Relaxed structures from a DFT study of one Re atom on free-standing pristine hexagonal bilayer SiO2

They can include metastable forms and reference structures, such as a clean host or a free molecule. Learned potentials proposed many of the starting structures, and made any amorphous part.

A slab (O56ReSi28, net moment 3 μB), relaxed in r2SCAN+rVV10:
85
Lattice="13.1546 4.5569 0 -10.5236 9.1137 0 0 0 18" pbc="T T F"
O -1.317 2.28 5.083
O 1.315 2.277 5.082
O 3.946 2.281 5.083
O 6.577 2.277 5.084
O -5.259 4.557 5.084
O 0.003 4.558 5.083
O 5.264 4.557 5.084
O 10.526 4.557 5.083
O -6.578 6.834 5.084
O -3.947 6.838 5.084
O -1.317 6.834 5.083
O 1.315 6.838 5.083
O 3.945 6.834 5.084
O 6.576 6.838 5.084
O 9.207 6.834 5.083
O -7.89 9.114 5.083
O -2.629 9.114 5.084
O 2.634 9.114 5.084
O -1.316 11.394 5.084
O 1.315 11.391 5.084
O 3.946 11.395 5.084
Si 2.632 1.519 5.619
Si 0 3.038 5.618
Si 5.262 3.038 5.621
Si -5.262 6.076 5.621
Si 0 6.077 5.619
Si 5.262 6.076 5.621
Si 10.523 6.076 5.619
Si -7.892 7.595 5.621
Si -2.631 7.595 5.621
Si 2.631 7.595 5.621
Si 7.893 7.595 5.621
Si -2.631 10.633 5.621
Si 2.631 10.633 5.621
Si 0 12.152 5.621
O 2.632 1.519 7.231
O 0.001 3.038 7.23
O 5.262 3.038 7.232
O -5.262 6.076 7.233
O 0 6.078 7.231
O 5.262 6.076 7.233
O 10.522 6.075 7.231
O -7.892 7.596 7.232
O -2.63 7.595 7.232
O 2.631 7.595 7.232
O 7.894 7.595 7.232
O -2.631 10.633 7.232
O 2.631 10.633 7.233
O 0 12.153 7.232
Si 2.633 1.518 8.843
Si 0 3.038 8.84
Si 5.262 3.038 8.844
Si -5.262 6.076 8.844
Si 0 6.078 8.842
Si 5.262 6.076 8.844
Si 10.522 6.075 8.842
Si -7.892 7.595 8.844
Si -2.631 7.595 8.844
Si 2.631 7.595 8.844
Si 7.893 7.595 8.844
Si -2.631 10.633 8.844
Si 2.631 10.633 8.844
Si 0 12.152 8.844
O -1.31 2.269 9.376
O 1.321 2.288 9.377
O 3.952 2.27 9.38
O 6.583 2.288 9.38
O -0.01 4.557 9.376
O 5.252 4.557 9.381
O 10.513 4.557 9.381
O -6.572 6.845 9.381
O -3.941 6.826 9.381
O -1.31 6.845 9.381
O 1.321 6.827 9.381
O 3.952 6.845 9.381
O 6.583 6.827 9.38
O 9.214 6.845 9.381
O -7.903 9.114 9.381
O -2.641 9.114 9.38
O 2.621 9.114 9.38
O 7.883 9.114 9.381
O -1.31 11.383 9.38
O 1.321 11.402 9.381
O 3.952 11.384 9.381
Re -0.117 3.022 12.918

A slab (O56ReSi28, net moment 1 μB), relaxed in r2SCAN+rVV10:
85
Lattice="13.1546 4.5569 0 -10.5236 9.1137 0 0 0 18" pbc="T T F"
O 1.288 6.768 6.542
O 2.595 9.038 6.493
O 1.32 11.376 6.469
O -1.275 2.221 6.577
O -0.07 4.549 6.566
O 10.525 4.548 6.601
O -6.588 6.84 6.623
O 3.96 6.823 6.572
O 6.61 6.811 6.64
O 9.245 6.848 6.631
O -3.971 6.858 6.626
O -1.356 6.881 6.568
O -2.663 9.162 6.627
O -1.295 11.398 6.616
O 6.586 2.331 6.661
O -5.262 4.56 6.651
O 5.217 4.554 6.676
O 3.939 11.325 6.656
O 3.964 2.208 6.838
O 1.362 2.313 6.788
O -7.967 9.088 6.862
Si 2.585 10.552 7.041
Si -0.061 6.075 7.09
Si 10.554 6.062 7.144
Si 2.604 7.531 7.074
Si -2.662 7.636 7.145
Si 0.048 12.136 7.101
Si -0.02 3.049 7.156
Si -5.275 6.087 7.18
Si 5.266 6.089 7.167
Si 7.919 7.593 7.172
Si -2.621 10.675 7.17
Si 5.271 3.051 7.252
Si -7.912 7.521 7.255
Si 2.622 1.496 7.387
O 2.383 10.449 8.636
O -0.11 6.106 8.702
O 2.58 7.481 8.689
O 0.16 12.123 8.723
O -0.155 3.116 8.754
O 10.585 6.038 8.763
O -5.251 6.09 8.792
O 5.258 6.161 8.779
O -7.851 7.353 8.841
O 7.956 7.577 8.782
O -2.662 7.674 8.757
O -2.565 10.729 8.782
O 5.358 3.123 8.856
O 2.607 1.507 9.006
Si 2.594 10.27 10.208
Si -0.159 6.095 10.312
Si 2.484 7.42 10.3
Si 0.192 12.119 10.326
Si -0.096 3.196 10.354
Si 10.605 6.03 10.372
Si -5.247 6.096 10.409
Si 5.265 6.214 10.391
Si -8.124 7.06 10.433
Si 7.977 7.611 10.391
Si -2.669 7.727 10.368
Si -2.533 10.737 10.391
Si 5.372 3.182 10.463
O 4.173 10.192 10.528
Si 2.594 1.887 10.587
O 1.438 3.014 10.819
O -0.6 4.642 10.846
O 1.343 6.409 10.819
O 1.984 8.895 10.777
O -1.162 2.111 10.932
O 10.611 4.499 10.912
O -5.091 4.569 10.922
O 9.284 6.79 10.91
O -3.943 6.91 10.921
O 6.602 6.949 10.923
O 3.925 6.983 10.886
O -1.251 7.136 10.872
O -2.765 9.239 10.918
O -1.055 11.249 10.871
O 1.693 11.547 10.856
O 4.069 2.401 11.015
O 6.788 2.551 10.958
O 5.276 4.708 10.967
O -6.606 6.752 10.987
Re -9.742 8.51 11.278
O -8.341 9.768 11.531

A slab (O56ReSi28, net moment 1 μB), relaxed in r2SCAN+rVV10:
85
Lattice="13.1546 4.5569 0 -10.5236 9.1137 0 0 0 18" pbc="T T F"
O -7.671 9.111 6.722
O 4.028 11.221 6.719
O 1.328 2.264 6.81
O 6.536 2.27 6.809
O 5.191 4.593 6.813
O -6.592 6.816 6.813
O 9.217 6.837 6.842
O 1.292 6.854 6.802
O 3.962 6.925 6.809
O 1.299 11.389 6.812
O -1.309 2.284 6.86
O 0.023 4.553 6.862
O 10.509 4.556 6.861
O -3.962 6.837 6.855
O -1.333 6.824 6.854
O 6.589 6.821 6.862
O -2.641 9.115 6.854
O 7.896 9.109 6.853
O -1.344 11.402 6.864
O 3.907 2.333 7.267
O 2.539 9.135 7.266
Si 2.587 1.44 7.376
Si 0.015 3.029 7.386
Si 5.31 3.111 7.437
Si -5.29 6.08 7.387
Si -0.008 6.08 7.385
Si 5.243 6.112 7.381
Si 10.527 6.079 7.392
Si 2.607 7.534 7.436
Si -7.921 7.603 7.373
Si -2.65 7.59 7.39
Si 7.903 7.597 7.39
Si -2.666 10.634 7.385
Si 2.649 10.725 7.376
Si -0.016 12.151 7.387
O 2.209 1.149 9
O 0.067 3.04 9
O 5.609 3.277 9
O -5.24 6.052 9.002
O 0.002 6.094 9
O 5.218 6.108 9
O 10.508 6.093 9
O 2.615 7.195 9
O -7.614 7.415 9.003
O -2.628 7.605 9.001
O 7.905 7.576 9.001
Re -9.721 8.654 8.997
O -2.688 10.638 9.001
O 2.717 11.2 8.999
O 0 12.1 9
Si 2.586 1.439 10.623
Si 0.015 3.03 10.614
Si 5.31 3.111 10.564
Si -5.289 6.078 10.616
Si -0.008 6.081 10.616
Si 5.243 6.111 10.62
Si 10.528 6.079 10.608
Si 2.607 7.534 10.564
Si -7.918 7.6 10.631
Si -2.65 7.59 10.612
Si 7.903 7.595 10.612
Si -2.666 10.634 10.616
Si 2.649 10.726 10.623
Si -0.016 12.151 10.614
O 3.909 2.328 10.734
O 2.541 9.136 10.733
O -1.308 2.284 11.14
O 0.024 4.554 11.138
O 10.51 4.556 11.139
O -3.96 6.835 11.149
O -1.332 6.825 11.148
O 6.589 6.818 11.139
O -2.642 9.115 11.148
O -1.343 11.401 11.137
O 1.328 2.264 11.189
O 6.537 2.271 11.192
O 5.188 4.592 11.188
O -6.589 6.816 11.194
O 9.218 6.837 11.159
O 1.292 6.854 11.199
O 3.962 6.927 11.191
O 7.895 9.108 11.15
O 1.3 11.391 11.188
O -7.677 9.11 11.278
O 4.029 11.221 11.281

A slab (O56ReSi28, net moment 3 μB), relaxed in r2SCAN+rVV10:
85
Lattice="13.1546 4.5569 0 -10.5236 9.1137 0 0 0 18" pbc="T T F"
O 3.935 2.291 6.844
O -0.028 4.563 6.843
O -6.574 6.846 6.844
O 9.191 6.841 6.842
O -7.863 9.117 6.836
O 2.608 9.108 6.843
O 3.971 11.339 6.831
O -1.331 11.386 6.843
O 1.294 11.37 6.846
O -1.334 2.283 6.863
O 1.312 2.302 6.855
O 6.565 2.282 6.852
O 5.255 4.561 6.851
O 10.492 4.555 6.862
O -3.946 6.823 6.851
O 1.311 6.823 6.853
O 3.937 6.837 6.85
O 6.565 6.839 6.851
O -1.317 6.852 6.851
O -2.654 9.114 6.852
O 7.878 9.116 6.853
Si 2.626 1.522 7.378
Si -0.014 3.05 7.388
Si 5.251 3.043 7.388
Si -5.269 6.078 7.387
Si -0.011 6.08 7.389
Si 5.251 6.079 7.388
Si 10.498 6.08 7.39
Si -7.9 7.595 7.373
Si -2.64 7.596 7.389
Si 2.621 7.594 7.387
Si 7.878 7.599 7.389
Si -2.647 10.632 7.388
Si 2.628 10.629 7.375
Si -0.017 12.142 7.383
O 2.644 1.534 8.997
O 5.249 3.039 9
O -0.016 3.072 9.005
O -5.27 6.078 9
O -0.012 6.074 9
O 5.249 6.076 9
O 10.478 6.094 9.006
O -7.869 7.58 8.993
O -2.64 7.595 9
O 2.623 7.597 9
O 7.883 7.592 9
O -2.639 10.635 9
O 2.626 10.601 8.995
O -0.035 12.132 9.001
Re 2.622 13.666 9.007
Si 2.626 1.529 10.616
Si -0.018 3.043 10.624
Si 5.255 3.041 10.611
Si -5.266 6.071 10.611
Si -0.009 6.079 10.613
Si 5.25 6.076 10.611
Si 10.509 6.077 10.626
Si -7.886 7.59 10.61
Si -2.64 7.593 10.611
Si 2.622 7.592 10.611
Si 7.88 7.592 10.613
Si -2.642 10.629 10.612
Si 2.624 10.621 10.612
Si -0.017 12.149 10.62
O 6.581 2.3 11.147
O 5.234 4.558 11.149
O -3.938 6.807 11.149
O 1.314 6.823 11.147
O 3.943 6.846 11.15
O 6.57 6.823 11.149
O -1.311 6.861 11.149
O -7.906 9.115 11.139
O -2.675 9.111 11.148
O 7.86 9.111 11.147
O 1.31 11.391 11.144
O 3.958 11.365 11.135
O -1.35 2.314 11.169
O 1.326 2.32 11.151
O 3.952 2.263 11.155
O -0.024 4.564 11.158
O 10.452 4.554 11.159
O 9.196 6.846 11.159
O -6.566 6.853 11.157
O 2.609 9.109 11.157
O -1.313 11.358 11.157

A slab (O56ReSi28, net moment 1 μB), relaxed in r2SCAN+rVV10:
85
Lattice="13.1546 4.5569 0 -10.5236 9.1137 0 0 0 18" pbc="T T F"
O 1.265 2.266 6.338
O -0.051 4.565 6.335
O -1.3 6.837 6.317
O 1.368 6.802 6.307
O 4.016 6.787 6.329
O 3.898 2.278 6.388
O 5.294 4.494 6.395
O -6.604 6.801 6.373
O -3.964 6.779 6.359
O 6.64 6.757 6.42
O -7.901 9.116 6.379
O -2.638 9.058 6.395
O 2.683 9.085 6.367
O 7.905 9.056 6.43
O -3.984 11.301 6.388
O 3.926 11.402 6.382
O 1.289 11.327 6.452
O -1.358 11.385 6.469
O 9.251 6.768 6.732
O -1.324 2.237 6.77
Si 2.577 1.523 6.913
Si 5.244 2.975 6.927
O 10.553 4.489 6.884
Si -5.286 6.04 6.916
Si 5.303 6.013 6.924
Si 0.023 6.094 6.859
Si -2.638 7.528 6.893
Si 2.694 7.546 6.854
Si -7.904 7.596 6.911
Si 2.645 10.596 6.931
Si 0.028 3.084 6.974
Si 7.887 7.562 7.045
Si -2.666 10.568 6.954
Si -0.016 12.009 7.119
Si 10.54 6.028 7.361
O 2.525 1.551 8.529
O 5.238 2.939 8.538
O 0.289 3.296 8.541
O 5.284 5.997 8.539
O -5.329 6.088 8.526
O 0.05 6.197 8.472
O -2.639 7.437 8.504
O 2.737 7.51 8.461
O -7.907 7.636 8.525
O 2.7 10.581 8.547
O 7.728 7.656 8.641
O -2.725 10.506 8.563
O -0.03 11.645 8.685
O 10.514 6.053 8.984
Si 2.494 1.601 10.142
Si 5.231 2.93 10.148
Si 0.129 3.397 10.131
Si -5.367 6.104 10.136
Si 0.135 6.29 10.082
Si -2.666 7.388 10.114
Si 2.774 7.559 10.067
Si -7.888 7.716 10.133
Si 2.839 10.485 10.144
Si 5.254 5.93 10.151
Si 7.685 7.713 10.246
Si -2.746 10.407 10.171
Si 0.017 11.709 10.302
O -1.43 3.258 10.505
Si 10.57 6.678 10.492
O 3.813 6.472 10.641
O 1.262 7.332 10.575
O 3.273 9 10.571
O 1.143 2.287 10.726
O 3.811 2.365 10.669
O 5.422 4.429 10.686
O 0.585 4.85 10.651
O -3.897 6.501 10.655
O -1.293 6.747 10.659
O -6.481 7.143 10.659
O -2.847 8.882 10.668
O -8.028 9.209 10.695
O 7.375 9.22 10.712
O -4.061 11.17 10.709
O 3.987 11.466 10.701
O 6.479 6.781 10.764
O 9.116 7.281 10.837
O 1.408 10.85 10.845
O -1.381 11.02 10.772
Re 1.231 13.097 11.587
O 10.963 5.68 11.693

A slab (O56ReSi28, net moment 3 μB), relaxed in r2SCAN+rVV10:
85
Lattice="13.1546 4.5569 0 -10.5236 9.1137 0 0 0 18" pbc="T T F"
O 10.52 4.613 6.715
O 1.259 11.384 6.729
O 1.345 2.381 6.821
O -5.24 4.604 6.801
O 0.043 4.681 6.825
O 6.623 6.832 6.805
O -6.592 6.877 6.837
O -3.963 6.921 6.848
O -1.328 6.906 6.839
O 3.994 6.923 6.8
O 1.321 6.978 6.784
O 3.931 11.485 6.846
O 3.982 2.306 6.871
O -1.281 2.377 6.863
O 6.624 2.357 6.905
O 5.241 4.595 6.881
O -7.897 9.183 6.852
O -2.599 9.196 6.925
O 9.272 6.914 7.083
O 2.729 9.205 7.177
O -1.297 11.519 7.201
Si 2.635 1.592 7.382
Si 5.285 3.078 7.425
Si 0.043 3.166 7.36
Si -5.263 6.124 7.365
Si 5.279 6.125 7.375
Si 10.61 6.076 7.364
Si 0.021 6.209 7.37
Si 2.663 7.612 7.41
Si -7.89 7.663 7.377
Si -2.632 7.66 7.409
Si 7.876 7.66 7.39
Si 2.588 10.782 7.384
Si -2.627 10.69 7.532
Si 0.11 12.28 7.515
O 2.583 1.595 8.994
O 5.253 3.055 9.039
O 0.047 3.188 8.969
O 10.804 5.776 8.999
O -5.308 6.075 8.979
O 5.283 6.131 8.994
O 0.037 6.202 8.982
O 2.679 7.294 8.979
O -2.686 7.554 9.012
O -7.888 7.651 8.993
O 7.692 7.734 8.98
O 2.477 11.194 9.006
O -2.848 10.596 9.125
O 0.037 9.322 9.576
Re 0.887 12.744 9.801
Si -0.114 10.665 10.32
Si 2.695 7.591 10.547
Si 2.567 1.608 10.604
Si 5.217 3.061 10.65
Si 0.03 3.245 10.577
Si -5.296 6.057 10.592
Si 5.258 6.075 10.61
Si 10.583 6.237 10.596
Si 0.052 6.278 10.592
Si -2.689 7.517 10.617
Si 7.789 7.642 10.574
Si -7.842 7.702 10.603
Si 2.753 10.707 10.569
Si -2.843 10.49 10.73
O 2.977 9.159 10.794
O 9.201 6.95 10.927
O 1.225 2.322 11.139
O -1.389 2.648 11.069
O 0.173 4.746 11.117
O -3.872 6.55 11.13
O -6.504 6.987 11.13
O -7.91 9.207 11.144
O 3.856 2.378 11.164
O 5.243 4.575 11.164
O 10.706 4.737 11.182
O 3.955 6.82 11.187
O 6.597 6.763 11.178
O -1.299 6.929 11.17
O 1.325 7.072 11.194
O -3.048 8.971 11.207
O 7.658 9.124 11.17
O 1.311 11.187 11.207
O 3.998 11.499 11.173
O 6.48 2.288 11.284
O -1.395 10.991 11.27

A slab (O56ReSi28, net moment 1 μB), relaxed in r2SCAN+rVV10:
85
Lattice="13.1546 4.5569 0 -10.5236 9.1137 0 0 0 18" pbc="T T F"
O 3.996 2.254 6.848
O -1.279 2.52 6.799
O 1.359 2.477 6.847
O 5.292 4.501 6.84
O 3.967 6.729 6.838
O 6.629 6.716 6.85
O -1.289 6.97 6.826
O 1.344 7.041 6.838
O 9.22 7.232 6.786
O -8.023 9.246 6.849
O -3.884 11.401 6.819
O 4.034 11.47 6.799
O 0.083 4.749 6.867
O -3.893 6.499 6.851
O -6.48 7.129 6.851
O -3.021 8.95 6.883
O 2.953 9.113 6.856
O 7.447 9.177 6.884
O -1.275 10.93 6.853
O 1.382 11.216 6.902
O 10.428 4.838 7.183
Si 2.619 1.634 7.391
Si 5.315 2.997 7.389
Si 0.053 3.236 7.387
Si 5.289 6.002 7.389
Si -5.36 6.109 7.391
Si 0.047 6.272 7.389
Si 10.508 6.467 7.354
Si -2.714 7.458 7.391
Si 2.744 7.617 7.389
Si -7.876 7.743 7.386
Si 7.781 7.69 7.386
Si -2.724 10.447 7.388
Si 2.804 10.62 7.391
Si 0.018 11.288 7.785
O 2.608 1.657 9.001
O 5.318 2.986 9.002
O 0.002 3.189 9.001
Re 10.163 4.252 9.004
O 5.291 6.022 9
O -5.358 6.129 9
O 0.04 6.272 8.999
O 10.492 6.585 9
O -2.69 7.414 8.999
O 2.744 7.58 8.999
O 7.852 7.643 9
O -7.873 7.731 9.001
O 0.13 10.144 8.998
O -2.764 10.501 9.004
O 2.918 10.657 8.999
Si 0.002 11.275 10.22
Si 2.619 1.633 10.611
Si 5.314 2.997 10.615
Si 0.057 3.242 10.614
Si 5.285 6.001 10.611
Si -5.362 6.103 10.609
Si 0.048 6.278 10.609
Si 10.516 6.469 10.646
Si -2.719 7.452 10.608
Si 2.744 7.621 10.608
Si -7.877 7.742 10.615
Si 7.781 7.683 10.614
Si -2.731 10.437 10.619
Si 2.8 10.623 10.606
O 10.475 4.837 10.816
O 0.103 4.756 11.132
O -3.893 6.488 11.148
O -3.042 8.941 11.117
O 2.963 9.116 11.14
O 7.451 9.171 11.118
O 1.374 11.21 11.095
O 3.994 2.258 11.155
O -1.283 2.545 11.204
O 1.355 2.471 11.155
O 5.293 4.501 11.162
O 3.961 6.724 11.16
O 6.624 6.716 11.151
O -1.293 6.967 11.172
O -6.486 7.119 11.15
O 1.339 7.059 11.158
O 9.216 7.214 11.214
O -8.014 9.245 11.154
O -1.277 10.895 11.162
O -3.886 11.4 11.187
O 4.024 11.48 11.2

A slab (O56ReSi28, net moment 3 μB), relaxed in r2SCAN+rVV10:
85
Lattice="13.1546 4.5569 0 -10.5236 9.1137 0 0 0 18" pbc="T T F"
O 6.422 2.226 6.797
O 1.181 2.254 6.84
O 9.236 6.72 6.823
O -1.336 6.849 6.835
O 3.973 6.847 6.784
O 1.293 7.231 6.829
O 1.182 10.92 6.758
O 3.86 11.54 6.811
O 3.798 2.387 6.859
O -1.412 2.855 6.916
O 5.243 4.564 6.862
O 0.348 4.792 6.875
O -6.64 6.772 6.86
O -3.984 6.773 6.856
O 6.614 6.79 6.856
O 7.91 9.05 6.869
O -7.851 9.144 6.868
O -2.75 9.073 6.85
O -1.462 11.371 6.957
O 11.25 4.771 7.052
Si 10.695 6.257 7.316
Si 2.532 1.551 7.39
Si 5.167 3.047 7.387
Si 0.073 3.292 7.392
Si -5.304 6.021 7.39
Si 5.269 6.08 7.385
Si 0.078 6.306 7.388
Si 7.941 7.522 7.387
Si -7.915 7.62 7.384
Si -2.679 7.559 7.39
Si -2.812 10.586 7.4
Si 2.627 10.734 7.448
Si 2.726 7.597 7.479
O 3.019 9.181 7.473
Si -0.052 11.378 7.762
O 2.508 1.545 9
O 5.176 3.039 9
O 0.105 3.268 9
Re 11.363 4.128 9
O -5.325 6.028 9.001
O 5.272 6.121 9
O 10.608 6.095 9
O 0.022 6.314 9
O 2.675 7.084 9
O -2.679 7.535 9.001
O 8.003 7.507 9
O -7.934 7.573 9
O -0.191 10.246 9
O -2.984 10.571 9
O 2.427 11.351 9
Si -0.052 11.378 10.238
Si 2.726 7.596 10.521
O 3.018 9.18 10.526
Si 2.532 1.55 10.611
Si 5.167 3.047 10.613
Si 0.073 3.291 10.608
Si -5.304 6.021 10.611
Si 5.269 6.08 10.616
Si 0.078 6.305 10.613
Si 7.941 7.522 10.614
Si -7.915 7.619 10.617
Si -2.679 7.559 10.611
Si -2.812 10.586 10.601
Si 2.627 10.734 10.552
Si 10.695 6.257 10.683
O 11.249 4.771 10.948
O -1.462 11.372 11.043
O 3.796 2.39 11.141
O -1.414 2.856 11.083
O 5.246 4.563 11.139
O 0.348 4.791 11.125
O -6.642 6.769 11.141
O -3.986 6.776 11.146
O 6.613 6.791 11.145
O 7.912 9.05 11.132
O -7.85 9.144 11.132
O 6.42 2.224 11.204
O 1.179 2.252 11.16
O 9.236 6.718 11.178
O -1.337 6.847 11.166
O 3.972 6.845 11.216
O 1.293 7.23 11.171
O -2.748 9.073 11.151
O 1.182 10.922 11.242
O 3.86 11.54 11.189

A slab (O56ReSi28, net moment 1 μB), relaxed in r2SCAN+rVV10:
85
Lattice="13.1546 4.5569 0 -10.5236 9.1137 0 0 0 18" pbc="T T F"
Re -9.173 9.098 6.659
O 0.807 1.814 6.832
O 3.477 11.815 6.817
O -6.544 6.706 6.943
O 1.271 6.937 6.948
O 3.872 2.451 6.962
O -5.046 4.511 6.98
O 0.19 4.479 6.98
O 5.402 4.599 6.971
O 10.734 4.556 7.017
O 8.989 6.552 7.015
O -1.323 6.708 6.959
O 3.863 6.763 6.956
O -3.92 6.893 6.956
O 6.439 7.032 6.987
O -2.471 9.124 6.98
O 2.772 9.182 6.968
O 1.01 11.123 7.04
O -4.058 11.269 6.976
O -1.514 11.627 7.006
O -1.638 2.569 7.052
Si -0.136 2.976 7.501
Si 5.261 3.084 7.507
Si -5.173 6.036 7.496
Si 0.045 6.027 7.483
Si 5.227 6.112 7.511
Si -2.571 7.59 7.498
Si 2.623 7.644 7.485
Si 7.85 7.573 7.532
Si -2.683 10.636 7.524
Si 2.498 10.69 7.491
Si 10.42 6.058 7.561
Si -0.103 12.165 7.555
Si 3.125 1.218 7.717
Si -7.352 7.901 7.701
O -6.308 9.134 8.095
O 2.569 1.832 9.117
O -0.036 2.938 9.106
O 5.258 3.07 9.123
O 0.032 6.031 9.092
O -5.21 6.058 9.11
O 5.222 6.089 9.121
O -7.909 7.27 9.096
O -2.583 7.591 9.108
O 2.608 7.643 9.094
O 7.863 7.593 9.142
O -2.661 10.619 9.133
O 2.607 10.729 9.096
O 10.433 6.028 9.168
O -0.091 12.201 9.162
Si 2.609 1.564 10.707
Si -0.026 2.997 10.725
Si 5.238 3.045 10.738
Si -5.251 6.077 10.725
Si 0.01 6.052 10.704
Si 5.228 6.086 10.733
Si -7.888 7.538 10.688
Si -2.616 7.583 10.719
Si 2.609 7.622 10.706
Si -2.661 10.619 10.745
Si 2.612 10.674 10.714
Si 10.469 6.067 10.78
Si 7.858 7.601 10.754
Si -0.049 12.163 10.773
O -7.931 9.106 11.055
O -0.035 4.529 11.226
O 1.334 6.796 11.239
O -1.279 6.851 11.245
O 2.55 9.146 11.224
O -1.341 2.244 11.274
O 3.948 2.249 11.295
O 1.286 2.264 11.311
O 6.57 2.311 11.274
O 5.188 4.568 11.271
O 10.428 4.557 11.341
O -3.902 6.777 11.256
O 6.561 6.806 11.279
O -6.533 6.888 11.277
O 3.942 6.904 11.254
O 9.185 6.878 11.312
O -2.682 9.096 11.271
O 7.824 9.122 11.277
O -1.327 11.338 11.299
O 3.951 11.37 11.286
O 1.314 11.457 11.262

A slab (O56ReSi28, net moment 1 μB), relaxed in r2SCAN+rVV10:
85
Lattice="13.1546 4.5569 0 -10.5236 9.1137 0 0 0 18" pbc="T T F"
O 1.704 1.494 6.435
Re -0.085 0.937 6.739
O 4.149 2.241 6.998
O 6.755 2.402 7.039
O -0.037 4.532 7.047
O 5.343 4.635 7.056
O -6.59 6.29 7.135
O 3.771 6.737 7.104
O -1.408 6.791 7.104
O -4.017 6.945 7.134
O 1.186 6.926 7.089
O -2.504 9.19 7.104
O 2.657 9.152 7.11
O 1.434 11.503 7.107
O 4.02 11.465 7.064
O -1.182 11.575 7.141
O -4.859 4.381 7.208
O 10.911 4.756 7.18
O 6.318 7.145 7.181
O -7.146 8.807 7.224
O 8.739 6.277 7.298
Si 2.949 1.248 7.419
O -2.197 3.005 7.459
Si -0.537 3.061 7.595
Si 5.393 3.097 7.557
Si -0.069 6.046 7.614
Si 5.153 6.127 7.65
Si 2.533 7.618 7.633
Si -2.65 7.659 7.64
Si -2.494 10.727 7.622
Si 2.725 10.675 7.643
Si -5.124 5.905 7.689
Si -7.683 7.351 7.65
Si 0.157 12.279 7.698
Si 10.252 6.163 7.832
Si 7.776 7.508 7.751
O 2.583 1.498 8.985
O 5.372 3.088 9.165
O -0.211 3.174 9.199
O -0.033 6.06 9.229
O -7.829 7.312 9.247
O 2.563 7.631 9.243
O -2.538 10.693 9.231
O -5.162 5.984 9.302
O 5.188 6.07 9.261
O -2.661 7.664 9.251
O 2.687 10.673 9.252
O 0.106 12.274 9.299
O 10.317 5.939 9.41
O 7.81 7.564 9.362
Si 2.594 1.5 10.605
Si 5.261 3.032 10.769
Si -0.069 3.057 10.784
Si -0.022 6.06 10.841
Si -7.856 7.534 10.836
Si -2.607 10.658 10.843
Si -5.227 6.05 10.913
Si 5.2 6.058 10.874
Si -2.633 7.618 10.862
Si 2.585 7.6 10.854
Si 2.665 10.639 10.871
Si 0.04 12.187 10.922
Si 10.459 6.063 11.01
Si 7.832 7.574 10.974
O 1.264 2.221 11.156
O 3.902 2.267 11.163
O -7.881 9.105 11.172
O -3.963 11.375 11.343
O -1.372 2.325 11.414
O 0.031 4.549 11.402
O 5.231 4.526 11.375
O -6.538 6.831 11.437
O -1.342 6.812 11.377
O 3.867 6.791 11.396
O -3.935 6.859 11.433
O 1.256 6.874 11.387
O -2.593 9.142 11.389
O 2.652 9.117 11.391
O -1.303 11.433 11.391
O 1.34 11.378 11.413
O 3.973 11.392 11.434
O 6.483 6.839 11.466
O 7.894 9.1 11.493
O 10.564 4.551 11.565
O 9.124 6.791 11.551

A slab (O56ReSi28, net moment 3 μB), relaxed in r2SCAN+rVV10:
85
Lattice="13.1546 4.5569 0 -10.5236 9.1137 0 0 0 18" pbc="T T F"
Re -10.519 9.112 5.441
O -1.319 2.286 8.263
O 1.312 2.268 8.263
O 3.943 2.286 8.261
O -5.249 4.555 8.261
O 0.012 4.555 8.261
O 5.275 4.555 8.261
O 10.535 4.555 8.263
O -6.581 6.824 8.261
O -3.95 6.843 8.261
O -1.32 6.824 8.261
O 1.311 6.843 8.261
O 3.942 6.824 8.261
O 6.573 6.843 8.261
O 9.204 6.824 8.261
O -7.88 9.112 8.263
O -2.618 9.112 8.261
O 2.643 9.112 8.261
O -3.95 11.381 8.261
O -1.319 11.399 8.261
O 1.312 11.381 8.263
O 3.943 11.399 8.263
Si 2.634 1.518 8.799
Si 0.001 3.037 8.799
Si 5.264 3.036 8.798
Si -5.26 6.074 8.798
Si 0.001 6.074 8.798
Si 5.263 6.074 8.798
Si 10.524 6.075 8.799
Si -7.89 7.592 8.799
Si -2.629 7.593 8.798
Si 2.632 7.592 8.798
Si 7.894 7.593 8.798
Si -2.63 10.631 8.798
Si 2.632 10.629 8.799
Si 0.001 12.149 8.799
O 2.633 1.517 10.411
O 0.001 3.036 10.41
O 5.263 3.036 10.409
O -5.261 6.074 10.409
O 0.001 6.073 10.409
O 5.263 6.074 10.409
O 10.525 6.074 10.41
O -7.891 7.593 10.411
O -2.629 7.593 10.409
O 2.633 7.593 10.409
O 7.895 7.593 10.409
O -2.629 10.631 10.409
O 2.632 10.631 10.41
O 0.002 12.149 10.41
Si 2.632 1.517 12.022
Si 0.001 3.036 12.022
Si 5.263 3.036 12.021
Si -5.26 6.074 12.021
Si 0.001 6.074 12.021
Si 5.263 6.074 12.021
Si 10.525 6.074 12.022
Si -7.891 7.593 12.022
Si -2.629 7.593 12.021
Si 2.632 7.593 12.021
Si 7.894 7.593 12.021
Si -2.629 10.631 12.021
Si 2.632 10.631 12.022
Si 0.001 12.15 12.022
O -1.316 2.28 12.558
O 1.315 2.273 12.558
O 3.946 2.281 12.558
O -5.256 4.555 12.557
O 0.006 4.555 12.558
O 5.268 4.555 12.557
O 10.53 4.555 12.558
O -6.578 6.829 12.558
O -3.947 6.838 12.557
O -1.316 6.83 12.557
O 1.314 6.837 12.557
O 3.945 6.829 12.558
O 6.576 6.838 12.557
O 9.207 6.829 12.558
O -7.887 9.112 12.559
O -2.625 9.112 12.557
O 2.637 9.112 12.558
O -3.947 11.386 12.557
O -1.316 11.394 12.558
O 1.315 11.386 12.559
O 3.946 11.394 12.558
